Relaxed structures from a DFT study of these cases:
- an O vacancy near the interface of amorphous Al2O3 on amorphous InGaZn4O7
- an O vacancy with added 2 H near the interface of amorphous Al2O3 on amorphous InGaZn4O7

They can include metastable forms and reference structures, such as a clean host or a free molecule. Learned potentials proposed many of the starting structures, and made any amorphous part.

A periodic cell (Al52Ga11H2In11O154Zn44), relaxed in r2SCAN:
274
Lattice="11 0 0 0 11 0 0 0 25.5228" pbc="T T T"
O 2.137 0.325 0.005
Al 3.58 1.301 0.197
O 8.605 7.758 0.179
Zn 0.507 1.309 0.315
Al 10.724 4.552 0.362
Zn 2.256 7.006 0.456
Zn 10.553 7.875 0.516
Zn 5.099 8.583 0.465
Ga 6.612 0.489 0.571
O 6.999 9.717 0.601
In 7.645 5.814 0.672
O 3.219 8.867 0.796
O 3.085 5.551 1.36
O 6.037 7.152 1.432
Zn 8.572 2.297 1.517
O 3.956 1.917 1.773
O 10.364 1.524 1.87
O 7.596 3.985 2.004
O 10.898 4.44 2.128
O 0.936 7.555 2.077
O 6.848 1.327 2.19
In 7.777 8.412 2.17
Zn 4.51 6.45 2.439
O 8.734 6.53 2.5
In 5.671 3.119 2.618
Zn 1.426 5.614 2.596
Zn 2.397 8.898 2.7
Zn 10.737 10.875 2.87
O 9.572 9.305 2.999
O 1.687 10.673 3.005
Ga 3.039 0.946 3.166
Zn 0.307 2.759 3.21
O 4.799 4.844 3.47
Zn 10.555 7.641 3.559
O 3.821 7.869 3.627
In 8.881 4.786 3.661
O 6.985 9.512 3.711
O 2.138 2.43 3.846
O 4.434 10.934 3.792
Zn 6.368 0.478 3.893
O 1.907 5.472 4.485
Zn 5.25 8.938 4.504
O 5.418 2.39 4.59
O 10.151 3.349 4.719
Ga 8.704 9.979 4.673
O 10.316 0.14 4.832
O 0.97 8.384 4.838
In 3.318 3.846 4.862
Zn 5.685 5.78 4.964
O 9.909 6.328 5.035
Zn 2.625 7.274 5.106
O 7.525 5.011 5.3
Zn 1.054 10.334 5.328
O 7.702 0.4 5.391
O 6.378 7.413 5.628
Zn 4.42 0.667 5.682
In 0.31 4.824 5.795
Zn 9.458 1.597 5.913
O 8.951 8.661 5.933
Ga 8.154 6.867 5.962
O 2.551 0.331 6.133
O 4.655 4.65 6.207
O 5.036 9.805 6.242
In 6.484 3.269 6.274
In 10.823 7.981 6.622
O 1.861 3.605 6.673
O 3.324 7.726 6.837
Zn 1.567 1.661 7.028
Zn 6.682 10.785 6.957
O 5.515 1.453 7.163
O 8.246 2.477 7.168
Zn 5.426 8.173 7.299
Zn 3.01 9.656 7.317
O 0.883 9.582 7.382
O 0.606 6.198 7.453
O 10.757 1.5 7.59
O 8.722 6.83 7.782
Zn 4.705 5.102 8.085
Zn 2.402 6.821 8.233
O 6.273 4.02 8.31
O 6.771 9.558 8.442
Zn 9.733 2.882 8.537
Ga 1.997 3.858 8.538
Zn 4.263 1.196 8.608
O 5.601 6.756 8.586
Zn 0.095 10.85 8.612
Zn 7.011 2.287 8.797
O 2.61 2.152 8.925
Zn 7.319 5.624 8.889
Zn 10.253 5.73 8.932
O 3.898 10.31 8.946
O 3.116 5.141 9.194
In 8.396 8.483 9.169
O 0.415 4.012 9.422
O 8.82 4.47 9.367
O 9.56 10.142 9.678
O 2.364 7.754 9.86
O 5.706 1.373 9.987
O 8.589 2.034 10.076
Zn 5.718 10.219 10.079
O 10.424 7.167 10.241
O 1.192 10.987 10.243
Zn 5.539 7.299 10.426
O 7.534 7.081 10.463
In 2.864 9.626 10.683
Ga 8.59 0.363 10.81
In 2.156 1.716 10.984
Ga 1.07 7.283 11.037
Ga 8.44 3.681 11.094
Zn 3.465 5.125 11.232
O 4.772 8.858 11.278
O 7.213 10.337 11.331
Ga 5.439 2.48 11.401
O 6.624 3.907 11.368
Zn 0.411 4.411 11.364
Zn 10.822 10.014 11.38
O 3.744 3.207 11.626
Zn 8.993 6.948 11.742
O 9.613 4.947 11.844
O 3.456 0.326 11.852
O 1.688 5.794 12.045
O 4.936 6.143 11.964
O 1.188 8.824 12.042
O 9.792 0.416 12.195
O 0.738 2.677 12.171
O 9.382 8.636 12.671
Zn 6.483 5.32 12.754
O 8.46 2.64 12.881
Zn 4.722 7.839 12.984
Zn 7.735 9.574 13.009
O 5.646 1.611 13.139
Ga 10.188 1.987 13.121
Al 4.118 0.552 13.436
O 7.996 6.224 13.624
Zn 0.006 8.608 13.668
Zn 9.661 5.281 13.78
Zn 4.284 3.308 13.932
O 2.987 7.548 13.858
Al 1.968 6.097 13.975
Ga 7.106 2.435 14.094
Zn 1.579 2.689 14.129
O 6.319 8.3 14.122
O 2.707 4.46 14.199
O 0.185 6.687 14.204
O 3.216 1.689 14.339
O 6.17 4.077 14.315
O 4.214 9.991 14.335
O 0.205 1.257 14.419
O 10.52 3.731 14.377
O 7.203 10.607 14.605
O 1.223 9.625 14.845
Al 2.845 8.93 14.918
Al 7.574 7.311 14.962
Al 5.772 9.742 15.237
Al 0.354 0.003 15.548
O 7.781 1.881 15.75
O 1.803 6.051 15.944
O 9.03 7.833 15.858
Al 8.113 0.176 15.961
Al 5.873 4.773 16.024
O 4.361 5.749 15.959
Al 0.154 6.726 16.023
O 9.704 10.431 15.965
O 4.572 3.292 16.146
Al 10.74 3.784 16.088
Al 2.959 4.48 16.073
O 1.482 3.28 16.23
O 6.882 6.351 16.261
O 5.31 0.161 16.536
O 10.074 5.425 16.567
O 3.178 8.429 16.575
O 6.31 8.886 16.705
Al 4.81 1.796 17.039
O 7.358 4.139 16.977
Al 9.718 8.976 16.973
O 0.886 0.533 17.062
O 0.31 8.192 17.071
O 9.838 2.853 17.215
Al 3.501 6.549 17.346
Al 1.603 2.007 17.475
Al 7.945 2.529 17.49
Al 8.473 5.416 17.471
O 7.714 10.992 17.715
O 3.029 4.805 17.841
Al 6.415 7.467 17.802
Al 1.9 8.662 17.797
O 3.265 1.526 17.899
Al 6.049 10.241 17.956
O 6.147 2.299 18.17
O 5.011 6.571 18.414
O 7.766 6.617 18.591
O 2.423 7.23 18.615
O 9.462 9.431 18.682
O 2.169 10.038 18.829
O 1.076 2.966 18.874
O 9.149 4.581 19.046
O 8.763 1.897 19.076
Al 10.165 3.082 19.052
O 5.994 8.832 19.099
Al 8.894 0.134 19.221
Al 3.296 0.329 19.201
O 5.043 0.096 19.311
Al 2.437 4.226 19.335
Al 5.719 3.122 19.64
O 3.899 3.214 19.905
O 6.442 4.699 20.049
O 1.137 5.306 20.054
Al 8.193 5.615 20.127
Al 5.191 5.962 20.058
Al 9.988 8.492 20.067
O 0.714 8.402 20.166
O 10.665 0.247 20.273
Al 2.038 6.982 20.32
Al 1.167 10.135 20.409
O 9.34 6.975 20.479
O 3.561 5.659 20.618
Al 5.035 8.675 20.58
O 7.717 10.843 20.57
O 2.472 0.414 20.791
Al 6.049 0.372 20.825
O 10.517 3.03 20.901
O 3.3 8.382 20.988
O 5.733 2.079 21.081
O 5.854 7.181 21.2
Al 0.605 4.319 21.375
Al 10.697 1.437 21.647
Al 4.043 2.792 21.625
O 9.486 9.178 21.646
O 5.262 10.034 21.692
O 2.254 3.689 21.976
O 8.394 5.516 22.038
O 1.839 6.646 22.142
Al 9.023 7.278 22.2
Al 8.388 10.487 22.228
O 0.946 10.035 22.361
O 9.211 1.132 22.537
Al 3.292 5.399 22.459
Al 2.277 0.294 22.569
O 4.708 4.144 22.623
O 3.813 1.37 22.748
Al 2.965 8.101 22.753
O 1.032 1.62 22.902
O 6.82 0.312 23.043
O 10.872 4.728 22.952
O 7.636 7.913 23.048
Al 5.972 7.223 23.097
O 4.208 6.858 23.157
O 7.58 3.351 23.328
Al 9.034 4.529 23.316
O 10.448 7.464 23.261
Al 10.607 9.284 23.393
O 3.269 9.92 23.49
Al 5.151 10.446 23.468
Al 7.893 1.634 23.602
H 3.685 1.926 23.602
Al 6.076 4.25 23.707
Al 0.85 6.36 23.67
Al 1.616 3.255 23.756
O 8.961 9.952 23.898
O 2.324 5.027 24.03
O 5.753 8.835 24.136
O 6.497 5.846 24.211
O 1.974 7.865 24.243
Al 7.732 8.88 24.596
O 3.095 2.649 24.693
Al 2.114 9.57 25.047
O 5.012 0.444 25.078
O 0.472 3.133 25.14
O 9.124 4.691 25.089
O 0.296 9.507 25.087
H 5.321 3.832 25.217
O 7.941 1.515 25.326
O 0.384 6.116 25.411
Zn 3.627 4.396 25.46

A periodic cell (Al52Ga11H2In11O154Zn44), relaxed in r2SCAN:
274
Lattice="11 0 0 0 11 0 0 0 25.5228" pbc="T T T"
Al 3.637 1.343 0.025
Zn 3.507 4.427 0.137
Zn 0.541 1.332 0.237
O 8.555 7.738 0.201
Al 10.701 4.58 0.347
Zn 2.223 7.03 0.416
Zn 10.511 7.902 0.446
Zn 5.078 8.685 0.393
Ga 6.654 0.53 0.481
In 7.586 5.817 0.619
O 7.008 9.745 0.586
O 3.188 8.883 0.792
H 5.078 4.278 0.888
Zn 8.581 2.346 1.427
O 5.995 7.195 1.421
O 2.922 5.665 1.5
O 3.925 1.841 1.696
O 10.4 1.588 1.847
O 7.694 4.042 2.021
O 6.825 1.428 2.086
O 10.814 4.494 2.141
O 0.823 7.645 2.088
In 7.708 8.457 2.139
In 5.604 3.248 2.392
Zn 4.456 6.525 2.413
Zn 1.288 5.743 2.615
O 8.712 6.639 2.603
Zn 2.328 8.93 2.635
Zn 10.691 10.926 2.826
O 9.493 9.403 2.969
O 1.642 10.711 3.022
Ga 3.02 0.973 3.062
Zn 0.31 2.809 3.177
O 4.76 4.944 3.484
Zn 10.427 7.706 3.533
In 8.885 4.843 3.648
O 3.756 7.942 3.626
O 6.906 9.594 3.668
O 4.385 0.01 3.83
Zn 6.308 0.632 3.817
O 2.143 2.471 3.808
O 5.516 2.508 4.408
O 1.857 5.506 4.487
Zn 5.202 9.003 4.458
Ga 8.62 10.031 4.617
O 10.152 3.394 4.703
O 10.264 0.187 4.811
In 3.312 3.907 4.77
O 0.877 8.397 4.839
Zn 5.657 5.798 4.957
O 9.897 6.327 5.084
Zn 2.562 7.335 5.077
O 7.512 5.038 5.287
Zn 0.987 10.337 5.271
O 7.643 0.453 5.358
O 6.336 7.425 5.621
Zn 4.31 0.601 5.688
In 0.298 4.845 5.789
O 8.897 8.673 5.83
Zn 9.415 1.587 5.923
Ga 8.108 6.886 5.94
O 2.452 0.29 6.157
In 6.446 3.264 6.199
O 4.608 4.626 6.188
O 5.002 9.792 6.233
In 10.734 7.97 6.615
O 1.803 3.608 6.654
O 3.257 7.733 6.826
Zn 6.624 10.809 6.909
Zn 1.523 1.665 7.029
O 5.409 1.484 7.057
O 8.207 2.495 7.146
Zn 5.365 8.183 7.28
O 0.794 9.545 7.407
Zn 2.89 9.635 7.359
O 0.565 6.191 7.451
O 10.711 1.502 7.593
O 8.73 6.909 7.758
Zn 4.687 5.109 8.059
O 6.268 4.05 8.245
Zn 2.354 6.814 8.225
O 6.743 9.612 8.419
Zn 9.715 2.887 8.544
Ga 1.976 3.854 8.521
Zn 4.245 1.201 8.582
O 5.588 6.77 8.56
Zn 0.067 10.853 8.624
Zn 7.005 2.348 8.788
O 2.571 2.137 8.876
Zn 7.308 5.644 8.868
O 3.858 10.317 8.926
Zn 10.241 5.745 8.958
O 3.097 5.143 9.155
In 8.34 8.526 9.178
O 8.8 4.485 9.348
O 0.395 4.014 9.409
O 9.533 10.154 9.674
O 5.702 1.394 9.937
O 2.356 7.748 9.851
O 8.57 2.051 10.066
Zn 5.695 10.239 10.074
O 1.173 10.982 10.244
O 10.429 7.167 10.259
O 7.528 7.085 10.441
Zn 5.522 7.289 10.414
In 2.849 9.62 10.684
Ga 8.575 0.381 10.811
In 2.151 1.708 10.968
Ga 8.428 3.688 11.101
Ga 1.078 7.277 11.052
Zn 3.464 5.113 11.237
O 6.607 3.913 11.345
O 4.767 8.855 11.256
O 7.205 10.332 11.316
Ga 5.418 2.483 11.384
Zn 0.412 4.408 11.366
Zn 10.795 9.997 11.4
O 3.713 3.19 11.503
Zn 8.984 6.954 11.745
O 3.484 0.324 11.814
O 9.612 4.945 11.835
O 1.698 5.78 12.038
O 4.938 6.143 11.951
O 1.197 8.826 12.039
O 9.785 0.434 12.179
O 0.735 2.674 12.152
O 9.403 8.66 12.643
Zn 6.474 5.311 12.767
O 8.459 2.646 12.87
Zn 4.738 7.848 12.985
Zn 7.74 9.579 13.011
O 5.645 1.623 13.117
Ga 10.192 1.995 13.125
Al 4.129 0.532 13.412
O 8.007 6.234 13.602
Zn 0.015 8.594 13.681
Zn 9.668 5.277 13.786
O 3.005 7.532 13.86
Zn 4.323 3.264 14.049
Al 1.995 6.073 13.998
Ga 7.12 2.423 14.102
Zn 1.589 2.684 14.127
O 6.346 8.316 14.103
O 2.736 4.432 14.197
O 0.206 6.674 14.198
O 3.211 1.663 14.299
O 6.195 4.073 14.323
O 4.234 9.98 14.326
O 0.22 1.241 14.398
O 10.527 3.72 14.377
O 7.215 10.629 14.594
O 1.245 9.618 14.831
Al 2.864 8.914 14.93
Al 7.582 7.309 14.965
Al 5.793 9.754 15.25
Al 0.374 10.995 15.541
O 7.805 1.883 15.751
O 9.063 7.816 15.832
O 1.806 6.003 15.942
O 9.721 10.414 15.942
Al 8.135 0.175 15.963
Al 5.902 4.772 16.046
O 4.357 5.706 15.984
Al 0.172 6.713 16.026
O 4.601 3.252 16.144
Al 10.764 3.765 16.097
Al 2.96 4.455 16.108
O 1.502 3.252 16.232
O 6.843 6.363 16.231
O 5.339 0.15 16.542
O 10.105 5.407 16.57
O 3.199 8.406 16.577
O 6.368 8.886 16.698
O 7.398 4.141 16.975
Al 9.742 8.96 16.962
O 0.908 0.523 17.05
Al 4.844 1.777 17.082
O 0.34 8.182 17.059
O 9.859 2.848 17.228
Al 3.538 6.502 17.396
Al 1.627 1.988 17.499
Al 7.966 2.519 17.517
Al 8.55 5.358 17.525
O 7.746 0.003 17.713
Al 6.445 7.448 17.797
Al 1.931 8.644 17.815
O 3.291 1.513 17.909
O 3.066 4.745 17.886
Al 6.089 10.232 17.972
O 6.171 2.313 18.192
O 5.047 6.544 18.43
O 7.802 6.588 18.569
O 2.434 7.194 18.616
O 9.485 9.412 18.664
O 2.216 10.025 18.831
O 1.105 2.934 18.895
O 8.794 1.889 19.087
Al 10.209 3.053 19.09
O 9.19 4.557 19.078
O 6.018 8.806 19.089
Al 8.949 0.127 19.232
Al 3.328 0.332 19.233
O 5.085 0.106 19.311
Al 2.516 4.182 19.426
Al 5.737 3.083 19.703
O 3.927 3.098 20.029
O 6.474 4.669 20.045
O 1.163 5.268 20.069
Al 8.215 5.6 20.147
Al 5.218 5.916 20.077
Al 10.014 8.479 20.056
O 10.683 0.227 20.245
O 0.743 8.395 20.162
Al 2.061 6.946 20.33
Al 1.19 10.13 20.413
O 9.37 6.961 20.461
O 3.581 5.591 20.604
Al 5.081 8.623 20.588
O 7.757 10.81 20.551
Al 6.1 0.341 20.838
O 2.454 0.416 20.786
O 10.564 2.993 20.936
O 3.344 8.331 20.978
O 5.857 2.05 21.129
O 5.889 7.127 21.209
Al 0.635 4.301 21.408
O 9.48 9.141 21.636
Al 10.776 1.388 21.669
O 5.331 9.979 21.668
Al 4.162 2.629 21.79
O 2.266 3.709 22.039
O 8.414 5.527 22.022
O 1.872 6.629 22.137
Al 9.045 7.271 22.192
Al 8.405 10.466 22.219
O 0.932 10.084 22.36
O 9.296 1.039 22.537
Al 3.328 5.33 22.488
Al 2.355 0.312 22.59
O 4.758 4.109 22.631
O 3.951 1.153 22.778
Al 3.005 8.059 22.751
O 1.091 1.628 22.941
O 6.864 0.314 23.021
O 10.883 4.778 22.95
Al 5.984 7.125 23.13
O 7.654 7.777 23.114
O 7.79 3.311 23.174
O 4.227 6.811 23.166
Al 9.088 4.54 23.284
O 10.471 7.472 23.26
Al 10.614 9.291 23.378
Al 5.087 10.56 23.387
O 3.268 9.834 23.472
Al 7.976 1.618 23.567
Al 6.183 4.013 23.673
Al 0.868 6.353 23.659
Al 1.698 3.261 23.792
O 8.946 9.886 23.885
O 2.32 5.08 24.082
O 5.773 8.825 24.099
O 1.963 7.862 24.228
O 6.441 5.662 24.262
Al 7.685 8.86 24.573
O 3.119 2.79 24.77
H 5.887 2.869 24.761
Al 2.119 9.582 24.995
O 5.03 0.33 25.108
O 0.465 3.169 25.14
O 9.107 4.712 25.082
O 0.296 9.528 25.083
O 8.111 1.436 25.291
O 2.163 0.352 25.429
O 0.359 6.146 25.422

A periodic cell (Al52Ga11H2In11O154Zn44), relaxed in r2SCAN:
274
Lattice="11 0 0 0 11 0 0 0 25.5228" pbc="T T T"
Al 3.639 1.37 0.013
Zn 3.117 4.346 0.175
O 8.594 7.754 0.22
Zn 0.553 1.315 0.284
Al 10.701 4.564 0.343
Zn 5.082 8.683 0.4
Ga 6.633 0.495 0.531
Zn 2.2 7.084 0.485
Zn 10.544 7.926 0.498
O 6.969 9.705 0.592
In 7.75 5.796 0.828
O 3.202 8.899 0.781
O 6.002 7.119 1.307
Zn 8.604 2.269 1.502
O 2.987 5.643 1.462
O 3.967 1.933 1.661
O 10.411 1.544 1.849
O 7.685 3.964 2.071
O 10.855 4.468 2.122
O 0.881 7.623 2.091
O 6.863 1.334 2.151
In 7.746 8.453 2.165
Zn 4.522 6.498 2.43
In 5.678 3.133 2.537
O 8.69 6.582 2.625
Zn 1.315 5.704 2.652
Zn 2.395 8.946 2.689
O 1.692 10.724 2.911
Zn 10.749 10.895 2.863
Ga 3.054 0.985 3.046
O 9.542 9.357 2.985
Zn 0.324 2.78 3.194
O 4.83 4.872 3.425
Zn 10.508 7.697 3.59
O 3.807 7.903 3.616
In 8.91 4.78 3.728
O 6.953 9.547 3.701
O 2.172 2.468 3.777
O 4.414 10.982 3.767
Zn 6.351 0.529 3.874
O 5.456 2.425 4.53
O 1.908 5.498 4.499
Zn 5.235 8.963 4.494
O 10.196 3.349 4.74
Ga 8.686 10.012 4.657
O 10.311 0.163 4.826
In 3.339 3.872 4.812
Zn 5.704 5.789 4.938
O 0.95 8.411 4.85
O 9.934 6.324 5.07
Zn 2.615 7.31 5.104
O 7.536 5.028 5.335
O 7.691 0.427 5.379
Zn 1.014 10.344 5.374
Zn 4.375 0.673 5.647
O 6.372 7.428 5.619
In 0.342 4.832 5.823
Zn 9.462 1.606 5.923
O 8.953 8.667 5.88
Ga 8.147 6.887 5.966
O 2.524 0.329 6.145
O 4.662 4.661 6.177
O 5.017 9.822 6.228
In 6.476 3.267 6.258
In 10.8 7.975 6.644
O 1.886 3.61 6.676
O 3.32 7.739 6.839
Zn 6.654 10.816 6.938
Zn 1.573 1.676 7.047
O 5.468 1.474 7.116
O 8.239 2.478 7.172
Zn 5.423 8.192 7.288
Zn 3.003 9.666 7.322
O 0.862 9.577 7.399
O 0.617 6.203 7.475
O 10.757 1.507 7.598
O 8.75 6.882 7.781
Zn 4.712 5.126 8.054
Zn 2.408 6.832 8.24
O 6.275 4.038 8.292
O 6.761 9.584 8.422
Zn 9.741 2.892 8.543
Ga 2.012 3.866 8.545
Zn 4.266 1.208 8.6
O 5.617 6.772 8.573
Zn 0.099 10.86 8.629
Zn 7.023 2.322 8.806
O 2.608 2.154 8.93
Zn 7.327 5.637 8.885
O 3.895 10.323 8.944
Zn 10.266 5.742 8.955
O 3.137 5.149 9.186
In 8.372 8.514 9.181
O 0.427 4.019 9.428
O 8.826 4.483 9.363
O 9.563 10.151 9.68
O 2.38 7.752 9.873
O 5.718 1.388 9.971
O 8.6 2.048 10.08
Zn 5.714 10.234 10.075
O 10.445 7.168 10.264
O 1.19 10.988 10.259
Zn 5.541 7.3 10.42
O 7.542 7.087 10.46
In 2.866 9.631 10.685
Ga 8.598 0.375 10.811
In 2.161 1.718 10.992
Ga 8.449 3.69 11.102
Ga 1.091 7.282 11.058
Zn 3.479 5.128 11.231
O 4.78 8.863 11.269
O 7.228 10.324 11.31
Ga 5.441 2.486 11.397
O 6.629 3.914 11.359
Zn 0.426 4.414 11.376
Zn 10.817 10.001 11.4
O 3.745 3.21 11.609
Zn 9.003 6.952 11.745
O 3.482 0.331 11.834
O 9.626 4.949 11.849
O 4.947 6.149 11.96
O 1.708 5.789 12.058
O 1.205 8.827 12.055
O 9.791 0.42 12.2
O 0.739 2.677 12.175
O 9.407 8.644 12.668
Zn 6.489 5.321 12.758
O 8.464 2.646 12.882
Zn 4.732 7.848 12.98
Zn 7.752 9.578 13.003
O 5.653 1.616 13.131
Ga 10.19 1.989 13.128
Al 4.128 0.55 13.426
O 8.008 6.229 13.618
Zn 0.023 8.595 13.686
Zn 9.672 5.286 13.789
O 3.007 7.542 13.872
Zn 4.293 3.298 13.955
Al 1.996 6.087 13.998
Ga 7.112 2.434 14.098
Zn 1.579 2.689 14.14
O 6.338 8.312 14.103
O 2.712 4.446 14.22
O 0.216 6.676 14.228
O 3.211 1.68 14.318
O 6.177 4.078 14.314
O 4.228 9.99 14.326
O 0.205 1.257 14.426
O 10.524 3.732 14.387
O 7.215 10.625 14.588
O 1.24 9.63 14.846
Al 2.861 8.931 14.925
Al 7.576 7.312 14.961
Al 5.79 9.751 15.225
Al 0.363 0.001 15.554
O 7.787 1.887 15.752
O 9.037 7.822 15.847
Al 8.127 0.181 15.953
Al 5.884 4.769 16.028
O 4.359 5.72 15.975
O 1.832 6.037 15.987
Al 0.182 6.711 16.048
O 9.711 10.421 15.955
O 4.58 3.268 16.134
Al 10.745 3.775 16.101
Al 2.974 4.444 16.106
O 1.485 3.269 16.246
O 6.863 6.356 16.247
O 5.319 0.164 16.529
O 10.092 5.419 16.587
O 3.189 8.428 16.577
O 6.346 8.894 16.681
O 7.368 4.14 16.976
Al 9.722 8.964 16.962
O 0.883 0.529 17.072
Al 4.815 1.79 17.055
O 0.321 8.193 17.065
O 9.839 2.849 17.226
Al 3.486 6.519 17.352
Al 1.599 2.001 17.499
Al 7.94 2.522 17.506
Al 8.495 5.395 17.496
O 7.726 0.006 17.704
Al 6.416 7.465 17.782
Al 1.913 8.66 17.798
O 3.266 1.526 17.901
O 3.064 4.752 17.887
Al 6.062 10.249 17.942
O 6.139 2.312 18.186
O 5.003 6.582 18.407
O 7.764 6.608 18.588
O 2.407 7.21 18.608
O 9.447 9.401 18.669
O 2.189 10.027 18.832
O 1.076 2.945 18.902
O 8.764 1.89 19.08
Al 10.168 3.066 19.068
O 9.139 4.563 19.064
O 5.991 8.833 19.059
Al 8.917 0.125 19.213
Al 3.293 0.344 19.219
O 5.046 0.102 19.313
Al 2.479 4.191 19.408
Al 5.701 3.104 19.68
O 3.895 3.116 20.015
O 6.423 4.696 20.045
O 1.131 5.292 20.048
Al 5.174 5.953 20.04
Al 8.168 5.597 20.136
Al 9.968 8.457 20.055
O 10.649 0.225 20.246
O 0.697 8.393 20.158
Al 2.012 6.967 20.312
Al 1.157 10.126 20.404
O 9.353 6.925 20.491
Al 5.003 8.688 20.514
O 7.734 10.822 20.542
O 3.556 5.613 20.608
O 2.421 0.422 20.777
Al 6.079 0.358 20.825
O 10.51 3.01 20.919
O 3.29 8.362 20.965
O 5.825 2.069 21.11
O 5.838 7.201 21.153
Al 0.583 4.322 21.373
Al 10.738 1.404 21.638
O 9.434 9.129 21.633
O 5.304 9.988 21.653
Al 4.124 2.63 21.755
O 2.219 3.711 21.989
O 8.323 5.514 22.055
O 1.831 6.65 22.128
Al 9.021 7.258 22.207
Al 8.384 10.479 22.203
O 0.914 10.062 22.353
O 9.265 1.073 22.536
Al 3.277 5.344 22.458
Al 2.326 0.305 22.576
O 4.705 4.096 22.647
Al 2.946 8.082 22.739
O 3.924 1.163 22.758
O 1.056 1.621 22.899
O 10.826 4.769 22.925
O 6.836 0.335 22.989
Al 5.914 7.324 22.986
O 4.2 6.839 23.144
O 7.627 7.768 23.127
O 7.657 3.319 23.275
Al 9.046 4.52 23.285
O 10.442 7.474 23.27
Al 10.597 9.292 23.387
Al 5.064 10.589 23.369
O 3.247 9.844 23.461
Al 7.95 1.603 23.584
Al 1.638 3.23 23.716
Al 6.077 4.027 23.722
Al 0.844 6.362 23.67
O 8.919 9.901 23.877
O 2.248 5.069 24.023
O 5.748 8.878 24.065
O 1.95 7.858 24.242
O 6.291 5.775 24.257
Al 7.691 8.847 24.592
O 3.093 2.788 24.704
H 5.551 5.954 24.864
Al 2.12 9.595 25
O 5.049 0.404 25.073
O 0.471 3.16 25.119
O 9.091 4.714 25.074
O 0.294 9.546 25.077
H 5.687 3.39 25.165
O 8.019 1.465 25.307
O 2.181 0.372 25.4
O 0.351 6.138 25.426
